Relaxed surfaces of GeW3 (P4/nmm)

Miller indices refer to the conventional cell with roughly a = 3.2 Å, c = 12.2 Å. A slab's termination, or an adsorbate's site, needn't be the most stable one. Unless it was free, the lattice is the bulk crystal's, which may come from another functional.

A (001) slab with H added as an adsorbate (Ge8HW24), relaxed in r2SCAN with the first 20 atoms held:
33
Lattice="6.4212 0 0 0 6.4212 0 0 0 25.2192" pbc="T T F"
Ge 2.408 2.408 6.103
Ge 5.619 2.408 6.103
Ge 2.408 5.619 6.103
Ge 5.619 5.619 6.103
W 0.803 0.803 7.497
W 4.013 0.803 7.497
W 0.803 4.013 7.497
W 4.013 4.013 7.497
W 2.408 2.408 8.987
W 5.619 2.408 8.987
W 2.408 5.619 8.987
W 5.619 5.619 8.987
W 0.803 0.803 10.604
W 4.013 0.803 10.604
W 0.803 4.013 10.604
W 4.013 4.013 10.604
W 2.408 2.408 12.115
W 5.619 2.408 12.115
W 2.408 5.619 12.115
W 5.619 5.619 12.115
W 0.803 0.803 13.703
W 4.013 0.803 13.744
W 0.803 4.013 13.744
W 4.013 4.013 13.729
W 2.397 2.397 15.221
W 5.63 2.397 15.221
W 2.397 5.63 15.221
W 5.63 5.63 15.221
Ge 0.803 0.803 16.644
Ge 4.013 4.013 16.601
Ge 4.013 0.803 16.651
Ge 0.803 4.013 16.651
H 0.803 0.803 18.177

A (001) slab with H added as an adsorbate (Ge8HW24), relaxed in r2SCAN with the first 20 atoms held:
33
Lattice="6.4212 0 0 0 6.4212 0 0 0 25.2192" pbc="T T F"
Ge 2.408 2.408 6.103
Ge 5.619 2.408 6.103
Ge 2.408 5.619 6.103
Ge 5.619 5.619 6.103
W 0.803 0.803 7.497
W 4.013 0.803 7.497
W 0.803 4.013 7.497
W 4.013 4.013 7.497
W 2.408 2.408 8.987
W 5.619 2.408 8.987
W 2.408 5.619 8.987
W 5.619 5.619 8.987
W 0.803 0.803 10.604
W 4.013 0.803 10.604
W 0.803 4.013 10.604
W 4.013 4.013 10.604
W 2.408 2.408 12.115
W 5.619 2.408 12.115
W 2.408 5.619 12.115
W 5.619 5.619 12.115
W 0.801 0.804 13.734
W 4.014 0.804 13.734
W 0.801 4.012 13.734
W 4.014 4.012 13.734
W 2.408 2.408 15.25
W 2.408 5.619 15.177
W 5.619 5.619 15.25
W 5.619 2.408 15.294
Ge 0.825 0.78 16.612
Ge 3.991 0.78 16.612
Ge 0.825 4.036 16.612
Ge 3.991 4.036 16.612
H 5.619 2.408 17.036
